Relaxed surfaces of Na3Mg4Sn4 (Immm)

Miller indices refer to the conventional cell with roughly a = 4.8 Å, b = 7.6 Å, c = 16.1 Å. A slab's termination, or an adsorbate's site, needn't be the most stable one. Unless it was free, the lattice is the bulk crystal's, which may come from another functional.

A (132) slab (20 Mg, 15 Na and 20 Sn atoms), relaxed in r2SCAN+rVV10 with the first 21 atoms held:
55
Lattice="9.086 0 0 -1.9595 14.5994 0 0 0 25.7036" pbc="T T F"
Mg 3.645 1.378 11.187
Na 2.551 10.096 11.217
Mg -0.921 10.936 11.634
Sn 0.937 13.185 11.592
Sn 5.406 11.763 11.674
Sn 2.954 6.838 11.823
Sn 7.422 5.416 11.906
Mg 0.195 7.666 11.864
Mg 6.674 2.624 12.311
Na 5.808 8.506 12.28
Na 1.233 4.002 12.852
Mg 4.878 5.38 13.393
Na 3.784 14.098 13.423
Mg 2.271 0.338 13.84
Sn 4.13 2.588 13.798
Sn 8.598 1.166 13.881
Sn 4.186 10.84 14.029
Sn -0.431 9.418 14.112
Mg 1.428 11.668 14.07
Mg 7.907 6.626 14.517
Na 7.041 12.508 14.487
Na 4.2 0.505 7.482
Sn 3.581 11.933 7.701
Mg 2.518 9.334 8.049
Mg 5.646 13.891 8.337
Na 6.063 10.262 8.641
Sn -0.565 14.434 8.734
Mg 0.882 11.928 8.869
Na 1.37 6.026 9.03
Sn 1.832 2.605 9.322
Sn -0.116 9.161 9.296
Sn 4.221 7.514 9.394
Mg 7.044 7.078 9.553
Sn 6.185 1.475 9.698
Mg 8.21 3.446 9.804
Na 4.619 4.345 9.924
Mg 3.42 13.32 10.242
Na 6.876 14.584 11.221
Na 2.716 8.019 14.482
Mg 6.172 9.284 15.461
Na 6.933 3.659 15.779
Mg 3.341 4.558 15.9
Sn 5.367 6.529 16.005
Mg 4.508 0.926 16.151
Sn 7.331 0.49 16.31
Sn 0.634 5.399 16.381
Sn 0.622 13.442 16.408
Na 1.096 1.978 16.673
Mg -0.375 10.676 16.835
Sn 1.071 8.169 16.969
Na 3.529 12.342 17.062
Mg 3.947 8.713 17.367
Mg 7.074 13.27 17.655
Sn 6.012 10.67 18.002
Na 7.352 7.499 18.222

A (121) slab (16 Mg, 12 Na and 16 Sn atoms), relaxed in r2SCAN+rVV10 with the first 22 atoms held:
44
Lattice="9.086 0 0 -3.1925 10.8246 0 0 0 25.3689" pbc="T T F"
Mg 6.674 2.23 10.386
Sn 7.422 5.046 10.559
Sn 2.954 6.455 10.767
Na 2.551 9.767 10.838
Mg 0.195 7.257 10.976
Na 1.233 3.468 11.197
Mg -0.921 10.505 11.417
Sn 8.598 0.482 11.626
Na 5.808 7.994 11.555
Sn 4.13 1.891 11.835
Mg 4.878 4.707 12.007
Mg -1.179 5.698 13.362
Sn -0.431 8.514 13.534
Sn 4.186 9.923 13.743
Na 6.977 2.411 13.814
Mg 1.428 10.725 13.952
Na 2.466 6.937 14.172
Mg 3.504 3.148 14.393
Na 1.147 0.638 14.531
Sn 0.745 3.95 14.602
Sn 5.363 5.359 14.81
Mg 6.111 8.175 14.983
Na 0.935 6.789 7.214
Na 5.4 4.325 7.301
Sn 6.685 1.513 7.591
Mg 2.491 9.698 7.587
Sn 4 7.175 8.113
Mg -0.451 3.639 8.295
Na -3.102 10.607 8.356
Sn 2.555 4.457 8.572
Mg 6.923 7.178 8.61
Sn -0.204 9.353 8.755
Mg 3.954 1.518 8.927
Mg -0.255 8.887 16.442
Sn 3.902 1.052 16.614
Mg 5.861 3.227 16.759
Sn 1.144 5.948 16.797
Na 3.608 10.623 17.013
Mg 4.15 6.765 17.074
Sn -0.302 3.23 17.256
Mg 1.208 0.706 17.782
Sn 6.1 8.892 17.778
Na -1.701 6.08 18.068
Na 2.764 3.616 18.155
